Relaxed surfaces of OsIr (P4/nmm)

Miller indices refer to the conventional cell with roughly a = 2.7 Å, c = 7.7 Å. A slab's termination, or an adsorbate's site, needn't be the most stable one. Unless it was free, the lattice is the bulk crystal's, which may come from another functional.

A (102) slab (8 Ir and 8 Os atoms), relaxed in r2SCAN:
16
Lattice="2.7097 0 0 0 9.4086 0 0 0 21.0593" pbc="T T F"
Ir 2.032 1.183 7.259
Ir 0.677 3.567 7.257
Os 2.032 5.892 7.288
Os 0.677 8.225 7.288
Os 2.032 4.368 9.413
Os 0.677 6.686 9.374
Ir 2.032 9.011 9.404
Ir 0.677 2.015 9.455
Os 0.677 5.084 11.646
Ir 2.032 7.437 11.604
Ir 0.677 0.441 11.655
Os 2.032 2.766 11.685
Os 2.032 1.227 13.772
Os 0.677 3.56 13.772
Ir 2.032 5.885 13.803
Ir 0.677 8.269 13.801

A (102) slab with N added as an adsorbate (24 Ir, 1 N and 24 Os atoms), relaxed in r2SCAN with the first 24 atoms held:
49
Lattice="8.1292 0 0 0 9.4086 0 0 0 21.0593" pbc="T T F"
Ir 2.032 1.183 6.009
Ir 4.742 1.183 6.009
Ir 7.452 1.183 6.009
Ir 0.677 3.567 6.007
Ir 3.387 3.567 6.007
Ir 6.097 3.567 6.007
Os 2.032 5.892 6.038
Os 4.742 5.892 6.038
Os 7.452 5.892 6.038
Os 0.677 8.225 6.038
Os 3.387 8.225 6.038
Os 6.097 8.225 6.038
Os 0.677 6.686 8.124
Os 3.387 6.686 8.124
Os 6.097 6.686 8.124
Ir 0.677 2.015 8.205
Ir 3.387 2.015 8.205
Ir 6.097 2.015 8.205
Os 2.032 4.368 8.163
Os 4.742 4.368 8.163
Os 7.452 4.368 8.163
Ir 2.032 9.011 8.154
Ir 4.742 9.011 8.154
Ir 7.452 9.011 8.154
Ir 4.741 7.435 10.348
Ir 7.452 7.435 10.348
Ir 2.032 7.452 10.343
Ir 6.097 0.432 10.398
Ir 0.684 0.459 10.414
Ir 3.38 0.459 10.414
Os 2.032 2.785 10.368
Os 4.714 2.773 10.444
Os 7.48 2.773 10.444
Os 0.68 5.068 10.417
Os 3.385 5.068 10.417
Os 6.097 5.094 10.38
Os 4.806 1.194 12.502
Os 7.388 1.194 12.502
Os 6.097 3.55 12.53
Ir 2.032 5.963 12.534
Ir 6.097 8.265 12.547
Os 2.032 1.129 12.565
Os 0.615 3.602 12.57
Os 3.449 3.602 12.57
Ir 4.74 5.879 12.557
Ir 7.454 5.879 12.557
Ir 0.666 8.273 12.56
Ir 3.399 8.273 12.56
N 2.032 2.743 13.61

A (102) slab with N added as an adsorbate (24 Ir, 1 N and 24 Os atoms), relaxed in r2SCAN with the first 24 atoms held:
49
Lattice="8.1292 0 0 0 9.4086 0 0 0 21.0593" pbc="T T F"
Ir 2.032 1.183 6.009
Ir 4.742 1.183 6.009
Ir 7.452 1.183 6.009
Ir 0.677 3.567 6.007
Ir 3.387 3.567 6.007
Ir 6.097 3.567 6.007
Os 2.032 5.892 6.038
Os 4.742 5.892 6.038
Os 7.452 5.892 6.038
Os 0.677 8.225 6.038
Os 3.387 8.225 6.038
Os 6.097 8.225 6.038
Os 0.677 6.686 8.124
Os 3.387 6.686 8.124
Os 6.097 6.686 8.124
Ir 0.677 2.015 8.205
Ir 3.387 2.015 8.205
Ir 6.097 2.015 8.205
Os 2.032 4.368 8.163
Os 4.742 4.368 8.163
Os 7.452 4.368 8.163
Ir 2.032 9.011 8.154
Ir 4.742 9.011 8.154
Ir 7.452 9.011 8.154
Ir 4.742 7.422 10.331
Ir 0.677 0.438 10.359
Ir 3.365 0.44 10.427
Ir 6.119 0.44 10.427
Os 4.742 2.779 10.428
Os 0.678 5.08 10.407
Os 3.389 5.077 10.387
Os 6.095 5.077 10.387
Ir 2.027 7.452 10.358
Ir 7.457 7.453 10.358
Os 2.021 2.751 10.451
Os 7.462 2.751 10.45
Os 4.742 1.221 12.528
Os 0.677 3.633 12.508
Os 3.39 3.554 12.527
Os 6.094 3.554 12.527
Ir 3.439 8.23 12.54
Ir 6.044 8.23 12.54
Os 2.109 1.258 12.573
Os 7.374 1.258 12.573
Ir 2.032 5.892 12.555
Ir 4.742 5.886 12.551
Ir 7.452 5.892 12.555
Ir 0.678 8.2 12.613
N 0.677 0.494 13.622

A (102) slab with O added as an adsorbate (24 Ir, 1 O and 24 Os atoms), relaxed in r2SCAN with the first 24 atoms held:
49
Lattice="8.1292 0 0 0 9.4086 0 0 0 21.0593" pbc="T T F"
Ir 2.032 1.183 6.009
Ir 4.742 1.183 6.009
Ir 7.452 1.183 6.009
Ir 0.677 3.567 6.007
Ir 3.387 3.567 6.007
Ir 6.097 3.567 6.007
Os 2.032 5.892 6.038
Os 4.742 5.892 6.038
Os 7.452 5.892 6.038
Os 0.677 8.225 6.038
Os 3.387 8.225 6.038
Os 6.097 8.225 6.038
Os 0.677 6.686 8.124
Os 3.387 6.686 8.124
Os 6.097 6.686 8.124
Ir 0.677 2.015 8.205
Ir 3.387 2.015 8.205
Ir 6.097 2.015 8.205
Os 2.032 4.368 8.163
Os 4.742 4.368 8.163
Os 7.452 4.368 8.163
Ir 2.032 9.011 8.154
Ir 4.742 9.011 8.154
Ir 7.452 9.011 8.154
Ir 2.033 7.448 10.337
Ir 4.742 7.435 10.349
Ir 7.452 7.435 10.349
Ir 6.097 0.431 10.39
Ir 0.682 0.457 10.414
Ir 3.383 0.457 10.414
Os 2.032 2.783 10.369
Os 4.712 2.771 10.449
Os 7.482 2.771 10.449
Os 0.68 5.064 10.421
Os 3.385 5.064 10.421
Os 6.097 5.096 10.371
Os 4.797 1.197 12.505
Os 7.397 1.197 12.505
Os 6.097 3.55 12.528
Ir 2.032 5.945 12.536
Ir 6.097 8.259 12.547
Os 2.032 1.118 12.569
Os 0.606 3.609 12.569
Os 3.458 3.61 12.569
Ir 4.737 5.88 12.552
Ir 7.457 5.879 12.552
Ir 0.666 8.279 12.552
Ir 3.399 8.279 12.552
O 2.034 2.756 13.713

A (102) slab with O added as an adsorbate (24 Ir, 1 O and 24 Os atoms), relaxed in r2SCAN with the first 24 atoms held:
49
Lattice="8.1292 0 0 0 9.4086 0 0 0 21.0593" pbc="T T F"
Ir 2.032 1.183 6.009
Ir 4.742 1.183 6.009
Ir 7.452 1.183 6.009
Ir 0.677 3.567 6.007
Ir 3.387 3.567 6.007
Ir 6.097 3.567 6.007
Os 2.032 5.892 6.038
Os 4.742 5.892 6.038
Os 7.452 5.892 6.038
Os 0.677 8.225 6.038
Os 3.387 8.225 6.038
Os 6.097 8.225 6.038
Os 0.677 6.686 8.124
Os 3.387 6.686 8.124
Os 6.097 6.686 8.124
Ir 0.677 2.015 8.205
Ir 3.387 2.015 8.205
Ir 6.097 2.015 8.205
Os 2.032 4.368 8.163
Os 4.742 4.368 8.163
Os 7.452 4.368 8.163
Ir 2.032 9.011 8.154
Ir 4.742 9.011 8.154
Ir 7.452 9.011 8.154
Ir 4.742 7.427 10.327
Ir 0.678 0.438 10.367
Ir 3.366 0.443 10.431
Ir 6.118 0.443 10.431
Os 4.742 2.786 10.422
Os 0.677 5.082 10.396
Os 3.392 5.081 10.382
Os 6.093 5.081 10.382
Ir 2.027 7.451 10.357
Ir 7.457 7.451 10.357
Os 2.023 2.751 10.451
Os 7.461 2.751 10.451
Os 4.742 1.226 12.524
Os 3.386 3.547 12.522
Os 6.099 3.547 12.522
Os 0.678 3.627 12.506
Ir 2.031 5.898 12.549
Ir 4.742 5.883 12.55
Ir 7.454 5.898 12.549
Ir 3.429 8.239 12.544
Ir 6.056 8.239 12.544
Os 2.112 1.263 12.574
Os 7.372 1.262 12.574
Ir 0.677 8.206 12.604
O 0.678 0.53 13.753
